Relaxed crystal structures

Ca2GeO4 (P21/c), relaxed in r2SCAN:
{"group": "P2_1/n", "cell": {"a": 5.654, "b": 6.887, "c": 9.441, "beta": 96.47}, "sites": [["Ca", "4e", 0.2812, 0.348, 0.5641], ["Ca", "4e", 0.2885, 1.0008, 0.2952], ["Ge", "4e", 0.2234, 0.7838, 0.5821], ["O", "4e", 0.2824, 0.0246, 0.5485], ["O", "4e", 0.0148, 0.7593, 0.7054], ["O", "4e", 0.4953, 0.6612, 0.6352], ["O", "4e", 0.1303, 0.6565, 0.4223]]}
